Relaxed point defects in HfO2 (Pca21)

Each is one defect in a periodic cell, named by the atoms that it adds and removes. Nearby atoms may have rearranged, and its site needn't be the most stable one. Unless it was free, the lattice is the bulk crystal's, which may come from another functional.

One O vacancy (Hf32O63), loosely relaxed in r2SCAN:
95
Lattice="10.4936 0 0 5.2468 -10.0611 0 5.2468 0 -10.1195" pbc="T T T"
Hf 10.668 -8.888 -10.109
Hf 15.911 -8.883 -10.111
Hf 13.294 -6.207 -10.102
Hf 18.542 -6.202 -10.109
Hf 10.656 -3.845 -10.104
Hf 8.035 -1.178 -10.117
Hf 13.287 -1.176 -10.101
O 14.531 -9.875 -8.858
O 17.155 -5.215 -8.863
O 9.288 -4.838 -8.851
O 14.533 -4.843 -8.855
O 6.66 -0.191 -8.855
O 11.91 -0.173 -8.854
O 19.782 -9.867 -8.85
O 11.909 -5.241 -8.781
O 11.199 -7.884 -8.307
O 16.45 -7.881 -8.305
O 8.58 -7.185 -8.285
O 13.836 -7.216 -8.317
O 5.95 -2.858 -8.312
O 11.201 -2.833 -8.326
O 8.573 -2.174 -8.312
O 13.812 -2.157 -8.29
Hf 12.938 -8.887 -7.594
Hf 18.2 -8.879 -7.585
Hf 10.348 -6.175 -7.57
Hf 15.562 -6.206 -7.585
Hf 7.695 -3.854 -7.588
Hf 12.917 -3.859 -7.557
Hf 5.073 -1.173 -7.586
Hf 10.317 -1.165 -7.589
O 9.079 -9.871 -6.32
O 14.32 -9.862 -6.325
O 6.439 -5.208 -6.324
O 14.275 -4.874 -6.325
O 9.08 -4.838 -6.322
O 6.452 -0.18 -6.321
O 11.706 -0.193 -6.325
O 7.176 -7.89 -5.772
O 12.397 -7.86 -5.804
O 9.814 -7.175 -5.759
O 15.051 -7.214 -5.774
O 7.159 -2.854 -5.779
O 12.404 -2.881 -5.761
O 4.533 -2.186 -5.785
O 9.782 -2.16 -5.79
Hf 10.662 -8.881 -5.05
Hf 15.92 -8.897 -5.051
Hf 10.649 -3.871 -5.102
Hf 8.046 -1.171 -5.057
Hf 13.287 -1.178 -5.055
Hf 8.045 -6.203 -5.05
Hf 13.311 -6.227 -5.038
Hf 5.419 -3.853 -5.042
O 11.899 -5.219 -3.871
O 9.289 -9.881 -3.797
O 14.539 -9.879 -3.792
O 6.666 -5.22 -3.782
O 14.543 -4.851 -3.79
O 9.28 -4.846 -3.79
O 6.667 -0.183 -3.795
O 11.916 -0.189 -3.794
O 8.578 -7.213 -3.254
O 3.337 -2.181 -3.255
O 5.954 -7.89 -3.243
O 11.208 -7.889 -3.245
O 13.828 -7.206 -3.223
O 5.958 -2.856 -3.248
O 11.202 -2.863 -3.239
O 8.575 -2.175 -3.248
Hf 7.698 -8.89 -2.52
Hf 12.948 -8.895 -2.51
Hf 5.084 -6.204 -2.507
Hf 10.317 -6.205 -2.539
Hf 7.706 -3.858 -2.519
Hf 12.933 -3.862 -2.549
Hf 5.075 -1.171 -2.525
Hf 10.327 -1.188 -2.522
O 9.075 -9.879 -1.266
O 14.324 -9.879 -1.257
O 11.703 -5.224 -1.294
O 3.827 -4.842 -1.265
O 9.078 -4.848 -1.262
O 1.205 -0.189 -1.264
O 6.45 -0.186 -1.263
O 6.455 -5.219 -1.23
O 7.165 -7.886 -0.716
O 12.413 -7.889 -0.706
O 4.543 -7.203 -0.706
O 9.783 -7.203 -0.725
O 1.918 -2.863 -0.725
O 7.165 -2.859 -0.712
O 4.539 -2.174 -0.722
O 9.784 -2.178 -0.712
Hf 10.667 -3.864 -0.003

One O vacancy (Hf32O63, charge -2), loosely relaxed in r2SCAN:
95
Lattice="10.4936 0 0 5.2468 -10.0611 0 5.2468 0 -10.1195" pbc="T T T"
Hf 10.669 -8.872 -10.066
Hf 15.917 -8.867 -10.105
Hf 13.303 -6.194 -10.112
Hf 18.573 -6.204 -10.093
Hf 15.909 -3.878 -10.117
Hf 8.037 -1.182 -10.118
Hf 13.254 -1.239 -10.036
O 14.548 -9.883 -8.861
O 17.185 -5.207 -8.867
O 14.575 -4.91 -8.905
O 9.3 -4.781 -8.858
O 11.94 -0.102 -8.85
O 19.798 -9.881 -8.832
O 11.903 -5.238 -8.841
O 6.672 -0.196 -8.848
O 11.269 -2.674 -8.541
O 11.225 -7.878 -8.29
O 16.464 -7.857 -8.305
O 8.601 -7.179 -8.3
O 13.848 -7.235 -8.326
O 5.961 -2.873 -8.302
O 8.575 -2.166 -8.309
O 13.818 -2.177 -8.261
Hf 12.924 -8.875 -7.58
Hf 18.23 -8.849 -7.592
Hf 15.568 -6.188 -7.598
Hf 7.721 -3.862 -7.593
Hf 5.054 -1.207 -7.576
Hf 10.327 -1.17 -7.599
Hf 10.427 -6.06 -7.49
Hf 12.751 -3.916 -7.444
O 9.088 -9.858 -6.313
O 14.333 -9.857 -6.321
O 6.455 -5.226 -6.338
O 9.031 -4.895 -6.299
O 14.348 -4.833 -6.334
O 6.457 -0.209 -6.317
O 11.709 -0.209 -6.322
O 7.176 -7.913 -5.769
O 15.055 -7.215 -5.786
O 7.162 -2.868 -5.776
O 4.54 -2.163 -5.753
O 9.765 -2.164 -5.818
O 12.438 -7.941 -5.733
O 9.834 -7.173 -5.701
O 12.406 -2.878 -5.697
Hf 10.653 -3.908 -5.166
Hf 15.908 -8.908 -5.058
Hf 13.311 -6.203 -5.098
Hf 5.41 -3.868 -5.076
Hf 8.049 -1.175 -5.064
Hf 10.679 -8.887 -5.043
Hf 8.028 -6.23 -5.043
Hf 13.288 -1.164 -5.046
O 11.877 -5.226 -3.863
O 9.283 -9.879 -3.79
O 14.534 -9.88 -3.784
O 6.629 -5.237 -3.81
O 9.245 -4.866 -3.806
O 14.512 -4.84 -3.804
O 6.666 -0.202 -3.778
O 11.906 -0.189 -3.786
O 5.941 -7.89 -3.253
O 5.94 -2.869 -3.267
O 8.575 -2.184 -3.266
O 11.188 -7.91 -3.216
O 8.558 -7.218 -3.228
O 13.803 -7.208 -3.191
O 11.204 -2.849 -3.196
O 3.324 -2.17 -3.244
Hf 10.317 -6.197 -2.556
Hf 7.7 -3.874 -2.567
Hf 12.91 -3.859 -2.557
Hf 7.681 -8.893 -2.507
Hf 12.946 -8.901 -2.491
Hf 5.048 -6.209 -2.53
Hf 5.075 -1.182 -2.528
Hf 10.302 -1.199 -2.498
O 9.056 -9.881 -1.265
O 6.461 -5.235 -1.272
O 11.698 -5.225 -1.292
O 3.827 -4.849 -1.278
O 9.076 -4.841 -1.289
O 1.186 -0.186 -1.25
O 14.285 -9.907 -1.23
O 6.413 -0.182 -1.246
O 7.174 -2.858 -0.807
O 4.52 -2.185 -0.757
O 7.171 -7.895 -0.708
O 12.422 -7.881 -0.692
O 4.555 -7.211 -0.717
O 9.789 -7.203 -0.739
O 1.922 -2.867 -0.711
O 9.784 -2.185 -0.686
Hf 5.43 -3.842 -0.025

One O vacancy (Hf32O63, charge -4), loosely relaxed in r2SCAN:
95
Lattice="10.4936 0 0 5.2468 -10.0611 0 5.2468 0 -10.1195" pbc="T T T"
Hf 15.879 -3.902 -10.102
Hf 10.65 -3.842 -10.096
Hf 13.015 -6.527 -9.788
Hf 10.759 -8.49 -9.689
O 14.508 -9.887 -8.886
O 19.729 -9.882 -8.887
O 6.591 -0.227 -8.855
O 11.879 -0.179 -8.884
O 17.186 -5.242 -8.831
O 11.943 -5.079 -8.775
O 9.276 -4.84 -8.847
O 14.554 -4.843 -8.801
O 8.726 -7.315 -8.427
O 16.463 -7.876 -8.318
O 5.95 -2.872 -8.269
O 11.216 -2.806 -8.301
O 8.569 -2.17 -8.312
O 13.836 -2.148 -8.287
O 13.862 -7.132 -8.01
Hf 12.851 -8.852 -7.589
Hf 18.21 -8.921 -7.64
Hf 10.44 -6.275 -7.632
Hf 15.616 -6.171 -7.558
Hf 7.716 -3.85 -7.579
Hf 13.002 -3.82 -7.551
Hf 10.297 -1.158 -7.605
Hf 5.104 -1.106 -7.62
O 11.749 -0.211 -6.38
O 9.094 -9.881 -6.344
O 14.381 -9.88 -6.334
O 6.488 -5.205 -6.298
O 11.757 -5.22 -6.295
O 9.091 -4.823 -6.313
O 14.381 -4.794 -6.281
O 6.525 -0.279 -6.277
O 7.205 -7.882 -5.868
O 9.8 -7.166 -5.752
O 7.201 -2.869 -5.753
O 4.562 -2.17 -5.764
O 9.815 -2.187 -5.791
O 12.447 -7.885 -5.722
O 15.103 -7.158 -5.728
O 12.427 -2.858 -5.743
Hf 10.695 -8.865 -5.133
Hf 15.92 -8.905 -5.131
Hf 8.076 -6.207 -5.063
Hf 13.329 -6.186 -5.054
Hf 13.32 -1.173 -5.065
Hf 10.677 -3.884 -5.042
Hf 5.456 -3.836 -5.022
Hf 8.08 -1.167 -5.04
O 11.909 -0.186 -3.866
O 9.316 -9.899 -3.841
O 14.574 -9.879 -3.824
O 6.723 -5.198 -3.774
O 11.952 -5.194 -3.781
O 9.328 -4.895 -3.796
O 14.587 -4.856 -3.76
O 6.702 -0.163 -3.777
O 5.95 -7.875 -3.42
O 8.572 -7.233 -3.275
O 13.807 -7.201 -3.299
O 8.59 -2.228 -3.268
O 11.171 -7.873 -3.24
O 11.195 -2.859 -3.224
O 5.956 -2.824 -3.245
O 3.322 -2.181 -3.249
Hf 7.619 -8.9 -2.557
Hf 12.942 -8.849 -2.509
Hf 5.113 -6.277 -2.51
Hf 7.723 -3.887 -2.459
Hf 12.939 -3.854 -2.501
Hf 5.076 -1.15 -2.538
Hf 10.313 -1.155 -2.471
Hf 10.25 -6.232 -2.448
O 14.165 -10.037 -1.382
O 9.046 -9.839 -1.293
O 9.148 -4.758 -1.288
O 1.292 -0.296 -1.34
O 6.37 -0.164 -1.261
O 11.706 -5.26 -1.245
O 6.374 -5.161 -1.247
O 3.816 -4.84 -1.245
O 6.917 -7.782 -1.036
O 4.357 -7.316 -0.927
O 12.323 -7.866 -0.725
O 9.637 -7.231 -0.656
O 1.915 -2.899 -0.683
O 7.143 -2.828 -0.721
O 4.509 -2.166 -0.735
O 9.8 -2.181 -0.669
Hf 10.611 -8.882 -0.01
Hf 13.333 -6.209 -0.019
Hf 8.038 -1.163 -0.002
Hf 2.735 -1.13 -0.031

One O vacancy (Hf32O63, charge -3, atomic moments summing to 0.8 μB), loosely relaxed in r2SCAN:
95
Lattice="10.4936 0 0 5.2468 -10.0611 0 5.2468 0 -10.1195" pbc="T T T"
Hf 15.888 -3.884 -10.093
Hf 10.647 -3.833 -10.086
Hf 13.134 -6.372 -9.917
Hf 10.731 -8.498 -9.676
O 14.511 -9.872 -8.89
O 19.739 -9.892 -8.893
O 9.306 -4.879 -8.854
O 6.622 -0.177 -8.857
O 11.889 -0.183 -8.879
O 17.199 -5.238 -8.826
O 11.964 -5.083 -8.795
O 14.571 -4.848 -8.806
O 8.736 -7.327 -8.432
O 16.486 -7.875 -8.319
O 5.962 -2.857 -8.287
O 11.211 -2.807 -8.297
O 8.574 -2.176 -8.321
O 13.845 -2.158 -8.302
O 13.874 -7.166 -8.149
Hf 18.211 -8.92 -7.632
Hf 12.848 -8.842 -7.562
Hf 10.456 -6.309 -7.611
Hf 15.616 -6.188 -7.56
Hf 7.727 -3.855 -7.575
Hf 5.107 -1.104 -7.618
Hf 10.294 -1.148 -7.605
Hf 12.992 -3.811 -7.549
O 11.737 -0.202 -6.369
O 9.089 -9.886 -6.343
O 14.371 -9.871 -6.337
O 6.482 -5.212 -6.298
O 11.752 -5.221 -6.296
O 9.093 -4.827 -6.308
O 14.368 -4.811 -6.298
O 6.532 -0.288 -6.277
O 7.195 -7.88 -5.848
O 7.193 -2.878 -5.757
O 4.552 -2.171 -5.773
O 9.805 -2.183 -5.795
O 12.441 -7.874 -5.737
O 9.794 -7.16 -5.736
O 15.075 -7.171 -5.746
O 12.418 -2.861 -5.744
Hf 10.682 -8.876 -5.14
Hf 15.918 -8.896 -5.107
Hf 8.065 -6.204 -5.051
Hf 13.306 -1.17 -5.062
Hf 13.313 -6.173 -5.044
Hf 10.662 -3.879 -5.047
Hf 5.445 -3.834 -5.036
Hf 8.074 -1.174 -5.046
O 11.894 -0.182 -3.857
O 9.295 -9.89 -3.841
O 14.549 -9.869 -3.826
O 6.692 -5.204 -3.767
O 11.922 -5.205 -3.776
O 9.304 -4.869 -3.773
O 14.551 -4.839 -3.78
O 6.677 -0.176 -3.788
O 5.946 -7.874 -3.351
O 8.559 -7.226 -3.254
O 13.805 -7.196 -3.274
O 8.576 -2.218 -3.266
O 11.168 -7.881 -3.249
O 11.184 -2.854 -3.233
O 5.944 -2.841 -3.242
O 3.314 -2.171 -3.247
Hf 7.632 -8.913 -2.541
Hf 12.935 -8.873 -2.529
Hf 5.082 -6.232 -2.524
Hf 10.263 -6.238 -2.471
Hf 7.711 -3.878 -2.473
Hf 12.918 -3.842 -2.508
Hf 5.07 -1.152 -2.544
Hf 10.311 -1.144 -2.481
O 14.185 -10.017 -1.373
O 9.067 -9.851 -1.295
O 3.797 -4.829 -1.262
O 1.289 -0.306 -1.335
O 6.39 -0.174 -1.267
O 6.378 -5.196 -1.225
O 11.675 -5.24 -1.243
O 9.045 -4.856 -1.234
O 7.047 -7.864 -0.887
O 4.442 -7.239 -0.859
O 12.365 -7.875 -0.732
O 9.706 -7.231 -0.665
O 1.915 -2.895 -0.685
O 7.138 -2.838 -0.723
O 4.513 -2.164 -0.732
O 9.781 -2.212 -0.705
Hf 10.639 -8.892 -0.009
Hf 13.318 -6.203 -0.022
Hf 8.041 -1.166 -0.013
Hf 2.747 -1.136 -0.034

One O vacancy (Hf32O63, charge -1, atomic moments summing to 0.7 μB), relaxed in r2SCAN:
95
Lattice="10.4936 0 0 5.2468 -10.0611 0 5.2468 0 -10.1195" pbc="T T T"
Hf 10.667 -8.878 -10.088
Hf 15.915 -8.873 -10.11
Hf 13.296 -6.198 -10.104
Hf 18.559 -6.203 -10.098
Hf 15.907 -3.87 -10.116
Hf 13.274 -1.201 -10.075
O 14.535 -9.874 -8.862
O 17.168 -5.21 -8.865
O 14.544 -4.872 -8.873
O 6.663 -0.193 -8.853
O 11.924 -0.136 -8.854
O 19.788 -9.873 -8.841
O 11.902 -5.239 -8.809
O 9.295 -4.806 -8.849
O 11.225 -2.752 -8.435
O 11.212 -7.881 -8.296
O 16.457 -7.867 -8.306
O 8.592 -7.181 -8.291
O 13.839 -7.222 -8.316
O 5.954 -2.865 -8.306
O 8.569 -2.167 -8.314
O 13.813 -2.167 -8.28
Hf 12.93 -8.882 -7.585
Hf 18.214 -8.862 -7.588
Hf 15.565 -6.194 -7.591
Hf 7.707 -3.856 -7.589
Hf 5.061 -1.191 -7.58
Hf 10.321 -1.16 -7.598
Hf 10.387 -6.121 -7.53
Hf 12.841 -3.883 -7.504
O 9.083 -9.865 -6.317
O 14.328 -9.862 -6.323
O 6.451 -5.218 -6.329
O 9.059 -4.869 -6.309
O 14.322 -4.847 -6.323
O 6.455 -0.199 -6.321
O 11.708 -0.2 -6.323
O 7.177 -7.901 -5.769
O 12.424 -7.912 -5.76
O 15.055 -7.213 -5.783
O 7.162 -2.862 -5.776
O 4.537 -2.173 -5.767
O 9.774 -2.17 -5.815
O 9.826 -7.176 -5.727
O 12.406 -2.883 -5.735
Hf 15.915 -8.899 -5.054
Hf 13.314 -6.216 -5.07
Hf 5.415 -3.861 -5.059
Hf 10.656 -3.891 -5.131
Hf 8.05 -1.175 -5.062
Hf 13.288 -1.171 -5.052
Hf 10.675 -8.887 -5.047
Hf 8.038 -6.217 -5.045
O 11.891 -5.222 -3.866
O 9.286 -9.88 -3.796
O 14.539 -9.881 -3.79
O 6.649 -5.228 -3.795
O 9.265 -4.854 -3.797
O 14.527 -4.843 -3.793
O 6.668 -0.193 -3.787
O 11.913 -0.188 -3.79
O 5.95 -2.862 -3.256
O 3.33 -2.175 -3.251
O 8.577 -2.179 -3.257
O 5.947 -7.888 -3.247
O 11.196 -7.899 -3.228
O 8.568 -7.213 -3.238
O 13.815 -7.207 -3.208
O 11.206 -2.853 -3.227
Hf 12.922 -3.859 -2.551
Hf 7.69 -8.89 -2.514
Hf 12.948 -8.897 -2.504
Hf 5.065 -6.205 -2.518
Hf 10.317 -6.2 -2.545
Hf 7.702 -3.863 -2.541
Hf 5.076 -1.175 -2.528
Hf 10.317 -1.194 -2.513
O 9.068 -9.877 -1.267
O 6.458 -5.225 -1.251
O 11.698 -5.222 -1.291
O 3.825 -4.845 -1.268
O 9.075 -4.843 -1.272
O 1.197 -0.186 -1.258
O 6.435 -0.183 -1.255
O 14.307 -9.889 -1.244
O 7.168 -2.854 -0.758
O 7.168 -7.89 -0.71
O 12.418 -7.884 -0.7
O 4.549 -7.205 -0.711
O 9.786 -7.199 -0.728
O 1.915 -2.862 -0.72
O 4.526 -2.178 -0.743
O 9.785 -2.18 -0.702
Hf 5.418 -3.838 -0.006
Hf 2.788 -1.179 0

One O vacancy (Hf32O63, charge +1, atomic moments summing to 0.6 μB), loosely relaxed in r2SCAN:
95
Lattice="10.4936 0 0 5.2468 -10.0611 0 5.2468 0 -10.1195" pbc="T T T"
Hf 10.67 -8.886 -10.113
Hf 15.904 -8.878 -10.108
Hf 13.288 -6.202 -10.081
Hf 10.648 -3.833 -10.083
Hf 13.287 -1.162 -10.115
O 14.526 -9.876 -8.863
O 19.78 -9.866 -8.853
O 17.147 -5.219 -8.869
O 9.269 -4.841 -8.857
O 6.662 -0.191 -8.854
O 11.905 -0.178 -8.856
O 14.535 -4.826 -8.845
O 11.908 -5.24 -8.703
O 11.197 -7.893 -8.316
O 16.451 -7.884 -8.302
O 8.576 -7.193 -8.3
O 13.846 -7.224 -8.326
O 5.956 -2.846 -8.331
O 11.206 -2.833 -8.311
O 8.581 -2.18 -8.317
O 13.826 -2.149 -8.315
Hf 12.944 -8.885 -7.597
Hf 18.191 -8.894 -7.581
Hf 10.27 -6.23 -7.61
Hf 15.556 -6.206 -7.58
Hf 7.682 -3.849 -7.589
Hf 12.968 -3.8 -7.584
Hf 5.09 -1.16 -7.593
Hf 10.311 -1.157 -7.593
O 9.083 -9.88 -6.321
O 14.319 -9.852 -6.326
O 6.423 -5.199 -6.312
O 14.199 -4.927 -6.319
O 9.092 -4.829 -6.318
O 6.45 -0.165 -6.316
O 11.716 -0.205 -6.327
O 7.185 -7.892 -5.774
O 12.385 -7.818 -5.826
O 9.81 -7.168 -5.783
O 15.073 -7.23 -5.766
O 12.384 -2.92 -5.776
O 7.157 -2.843 -5.783
O 4.512 -2.218 -5.82
O 9.78 -2.134 -5.78
Hf 10.655 -8.877 -5.052
Hf 8.036 -1.158 -5.056
Hf 13.291 -1.191 -5.062
Hf 15.935 -8.912 -5.044
Hf 13.376 -6.293 -4.963
Hf 8.037 -6.201 -5.042
Hf 5.426 -3.843 -5.022
Hf 10.602 -3.805 -5.032
O 11.912 -5.207 -3.937
O 9.289 -9.892 -3.806
O 14.532 -9.875 -3.791
O 6.685 -5.219 -3.754
O 14.575 -4.87 -3.776
O 9.281 -4.847 -3.776
O 6.66 -0.178 -3.794
O 11.919 -0.202 -3.794
O 11.225 -7.873 -3.267
O 8.592 -7.228 -3.273
O 3.344 -2.2 -3.278
O 8.585 -2.183 -3.262
O 5.963 -7.894 -3.241
O 13.858 -7.219 -3.193
O 11.195 -2.862 -3.242
O 5.965 -2.848 -3.25
Hf 12.949 -3.872 -2.56
Hf 7.702 -8.894 -2.522
Hf 12.939 -8.906 -2.504
Hf 5.119 -6.206 -2.474
Hf 10.306 -6.216 -2.533
Hf 7.71 -3.846 -2.497
Hf 5.073 -1.17 -2.523
Hf 10.324 -1.172 -2.518
O 9.075 -9.884 -1.269
O 14.328 -9.874 -1.262
O 11.708 -5.226 -1.321
O 9.076 -4.85 -1.251
O 3.826 -4.839 -1.271
O 1.206 -0.186 -1.264
O 6.452 -0.183 -1.264
O 6.455 -5.209 -1.188
O 7.162 -7.875 -0.726
O 12.404 -7.886 -0.715
O 4.544 -7.194 -0.685
O 9.774 -7.203 -0.73
O 1.917 -2.865 -0.745
O 7.16 -2.85 -0.701
O 4.537 -2.177 -0.725
O 9.778 -2.176 -0.725
Hf 13.281 -6.191 -0.014
Hf 10.669 -3.859 -0.015
Hf 2.784 -1.185 -0.002

One O vacancy (Hf64O127, charge +2), relaxed in r2SCAN:
191
Lattice="0 10.0611 10.1195 0 10.0611 -10.1195 -10.4936 10.0611 0" pbc="T T T"
O -1.176 10.256 -8.882
O -3.835 14.889 -8.855
O -6.458 15.302 -8.851
O -1.675 12.848 -8.34
O -7.195 18.005 -8.27
Hf -0.182 8.906 -7.56
Hf -2.786 11.241 -7.587
Hf -5.42 13.931 -7.58
Hf -8.042 16.276 -7.577
O -1.398 10.271 -6.33
O -4.041 14.916 -6.318
O -6.669 15.281 -6.327
O -9.244 19.936 -6.327
O -8.675 22.375 -5.955
O -0.706 7.903 -5.786
O -3.325 12.247 -5.796
O -5.952 12.923 -5.778
O -0.724 12.943 -5.789
O -8.587 17.259 -5.769
O -3.347 17.287 -5.795
O -5.958 17.93 -5.77
Hf -2.457 8.893 -5.051
Hf -5.074 11.241 -5.054
Hf -7.701 13.924 -5.056
Hf -10.326 21.304 -5.055
Hf -2.475 13.908 -5.015
Hf -10.334 16.269 -5.046
Hf -5.077 16.262 -5.04
Hf -7.699 18.906 -5.012
O -1.213 5.226 -3.786
O -3.835 9.879 -3.793
O -6.453 10.263 -3.778
O -1.208 10.257 -3.802
O -9.088 14.903 -3.792
O -3.836 14.91 -3.781
O -6.461 15.277 -3.791
O -1.203 15.276 -3.795
O -3.828 19.94 -3.79
O -9.078 19.957 -3.801
O -6.448 20.302 -3.775
O -9.064 24.983 -3.773
O -1.92 7.893 -3.254
O -4.538 12.249 -3.256
O -1.915 17.935 -3.27
O -9.767 22.325 -3.298
O -7.158 22.963 -3.289
O -7.176 12.92 -3.243
O -1.916 12.915 -3.244
O -9.786 17.277 -3.246
O -4.542 17.269 -3.242
O -7.169 17.943 -3.225
Hf -0.173 3.859 -2.534
Hf -2.799 6.212 -2.523
Hf -5.429 8.891 -2.515
Hf -0.178 8.897 -2.525
Hf -8.039 11.24 -2.527
Hf -2.804 11.236 -2.518
Hf -5.429 13.92 -2.517
Hf -0.165 13.925 -2.519
Hf -8.053 16.259 -2.514
Hf -2.802 16.266 -2.516
Hf -5.416 18.948 -2.506
Hf -8.034 21.295 -2.516
O -1.419 5.205 -1.255
O -4.052 9.882 -1.26
O -1.422 10.249 -1.269
O -9.296 14.912 -1.256
O -4.052 14.907 -1.259
O -6.672 15.277 -1.263
O -1.419 15.283 -1.264
O -9.29 19.94 -1.266
O -4.039 19.943 -1.258
O -6.663 20.312 -1.25
O -9.287 24.981 -1.255
O -6.688 10.253 -1.236
O -0.709 2.844 -0.736
O -3.341 7.21 -0.713
O -5.982 7.898 -0.696
O -0.717 7.883 -0.722
O -8.651 12.235 -0.702
O -3.345 12.245 -0.715
O -5.992 12.91 -0.72
O -0.713 12.919 -0.725
O -8.586 17.257 -0.692
O -3.344 17.262 -0.712
O -5.959 17.947 -0.707
O -0.722 17.953 -0.737
O -8.582 22.314 -0.735
O -3.316 22.299 -0.719
O -5.957 22.979 -0.726
O -8.566 27.34 -0.707
Hf -10.402 11.141 -0.172
Hf -2.441 3.857 0.001
Hf -5.079 6.194 -0.016
Hf -7.696 8.893 0.035
Hf -2.454 8.899 0.006
Hf -5.074 11.244 0.008
Hf -7.729 13.908 -0.013
Hf -2.455 13.927 0.007
Hf -10.335 16.276 -0.001
Hf -5.094 16.258 0.013
Hf -7.696 18.95 0.015
Hf -2.468 18.925 0.014
Hf -10.32 21.306 0.006
Hf -5.069 21.304 0.01
Hf -7.702 23.983 0.017
Hf -10.321 26.344 0.002
O -1.276 5.28 1.281
O -3.817 9.886 1.271
O -9.1 10.228 1.277
O -6.407 10.228 1.299
O -1.199 10.259 1.26
O -9.177 14.789 1.309
O -3.851 14.907 1.268
O -6.507 15.264 1.267
O -1.208 15.302 1.27
O -9.075 19.938 1.268
O -3.816 19.948 1.271
O -6.44 20.314 1.276
O -9.081 24.998 1.274
O -4.56 7.199 1.792
O -1.929 7.916 1.824
O -4.573 12.245 1.818
O -7.271 12.886 1.783
O -1.924 12.932 1.81
O -9.802 17.235 1.819
O -4.55 17.269 1.811
O -7.172 17.949 1.827
O -1.923 17.964 1.824
O -9.776 22.316 1.802
O -4.468 22.338 1.798
O -7.143 22.979 1.805
O -9.755 27.422 1.765
Hf -2.845 6.246 2.52
Hf -0.171 8.899 2.533
Hf -2.796 11.251 2.535
Hf -5.446 13.926 2.536
Hf -0.177 13.927 2.536
Hf -8.06 16.275 2.545
Hf -2.809 16.27 2.537
Hf -5.417 18.951 2.544
Hf -8.043 21.303 2.539
Hf -0.278 4.072 2.647
Hf -5.381 8.866 2.556
Hf -7.859 11.169 2.632
O -1.438 5.26 3.804
O -4.031 9.885 3.803
O -1.415 10.261 3.782
O -4.073 14.906 3.791
O -9.308 14.969 3.843
O -6.69 15.267 3.801
O -1.431 15.288 3.799
O -4.023 19.949 3.789
O -9.287 19.951 3.791
O -6.656 20.322 3.803
O -9.299 24.985 3.793
O -6.613 10.208 3.851
O -3.345 12.25 4.345
O -6.019 12.864 4.291
O -0.711 12.928 4.341
O -8.569 17.294 4.343
O -3.332 17.268 4.348
O -5.948 17.958 4.347
O -8.581 22.309 4.341
O -0.702 7.909 4.351
Hf -2.454 8.902 5.052
Hf -5.059 11.239 5.088
Hf -7.719 13.93 5.069
Hf -2.456 13.928 5.065
Hf -10.311 16.322 5.119
Hf -5.079 16.277 5.074
Hf -7.69 18.966 5.068
Hf -10.325 21.305 5.06
O -1.216 10.252 6.311
O -3.833 14.915 6.324
O -6.456 15.274 6.322
O -9.078 19.942 6.322
O -4.537 12.246 6.869
O -1.917 12.924 6.864
O -9.771 17.27 6.887
O -4.547 17.268 6.888
O -7.161 17.954 6.872
O -9.798 22.282 6.889
Hf -0.193 8.869 7.554
Hf -2.81 11.251 7.579
Hf -5.423 13.922 7.594
Hf -8.023 16.274 7.613
O -1.424 10.233 8.821
O -9.297 19.885 8.838
O -4.033 14.897 8.851
O -6.656 15.276 8.856

One O vacancy (Hf32O63, charge +2), loosely relaxed in HSE06:
95
Lattice="10.4936 0 0 5.2468 -10.0611 0 5.2468 0 -10.1195" pbc="T T T"
Hf 15.938 -8.889 -10.109
Hf 18.537 -6.213 -10.099
Hf 8.056 -1.176 -10.078
Hf 13.285 -1.21 -10.099
O 19.826 -9.877 -8.873
O 11.907 -9.892 -8.844
O 14.617 -9.903 -8.817
O 11.814 -5.345 -8.81
O 17.138 -5.207 -8.837
O 14.498 -4.856 -8.845
O 9.208 -4.774 -8.83
O 11.955 -0.178 -8.839
O 5.973 -2.769 -8.365
O 16.514 -7.838 -8.339
O 8.816 -7.27 -8.349
O 13.76 -7.252 -8.349
O 11.197 -2.907 -8.318
O 13.822 -2.178 -8.296
O 8.549 -2.103 -8.258
Hf 18.205 -8.874 -7.577
Hf 15.552 -6.2 -7.576
Hf 12.938 -3.864 -7.568
Hf 7.632 -3.803 -7.586
Hf 5.062 -1.155 -7.552
Hf 10.384 -1.219 -7.554
Hf 13.151 -8.959 -7.482
Hf 10.2 -5.983 -7.462
O 9.103 -9.855 -6.323
O 14.389 -9.931 -6.277
O 6.413 -5.199 -6.32
O 11.678 -5.156 -6.279
O 14.296 -4.871 -6.31
O 9.039 -4.814 -6.312
O 6.503 -0.185 -6.33
O 11.735 -0.165 -6.322
O 12.314 -7.816 -5.969
O 7.152 -7.86 -5.801
O 14.976 -7.277 -5.844
O 9.764 -7.186 -5.8
O 7.143 -2.862 -5.773
O 12.413 -2.825 -5.796
O 4.544 -2.169 -5.794
O 9.798 -2.189 -5.762
Hf 10.669 -8.88 -5.058
Hf 15.942 -8.893 -5.026
Hf 8.023 -6.215 -5.009
Hf 13.275 -6.212 -5.046
Hf 5.403 -3.849 -5.024
Hf 10.691 -3.819 -4.984
Hf 8.045 -1.217 -5.022
Hf 13.308 -1.172 -5.041
O 9.301 -9.873 -3.781
O 14.54 -9.898 -3.79
O 6.66 -5.214 -3.781
O 11.934 -5.207 -3.769
O 9.297 -4.863 -3.789
O 14.536 -4.869 -3.784
O 6.667 -0.173 -3.803
O 11.929 -0.181 -3.788
O 11.231 -7.86 -3.309
O 13.845 -7.243 -3.305
O 3.35 -2.191 -3.263
O 8.589 -2.209 -3.256
O 5.971 -7.893 -3.247
O 8.584 -7.218 -3.25
O 5.963 -2.851 -3.237
O 11.232 -2.859 -3.231
Hf 7.717 -8.891 -2.51
Hf 12.933 -8.888 -2.537
Hf 5.073 -6.22 -2.522
Hf 10.331 -6.206 -2.514
Hf 7.692 -3.873 -2.506
Hf 12.967 -3.857 -2.494
Hf 5.069 -1.181 -2.511
Hf 10.311 -1.208 -2.544
O 14.317 -9.908 -1.288
O 6.452 -5.222 -1.254
O 9.08 -4.859 -1.262
O 1.204 -0.238 -1.277
O 6.451 -0.188 -1.26
O 9.063 -9.888 -1.234
O 11.703 -5.216 -1.248
O 3.832 -4.884 -1.244
O 7.087 -7.89 -0.701
O 12.41 -7.877 -0.744
O 4.523 -7.24 -0.748
O 9.761 -7.237 -0.739
O 1.922 -2.853 -0.699
O 7.142 -2.875 -0.698
O 4.507 -2.187 -0.704
O 9.77 -2.189 -0.736
Hf 5.342 -8.995 -0.176
Hf 8.036 -6.227 -0.011
Hf 5.406 -3.872 -0.002
Hf 10.66 -3.86 -0.002
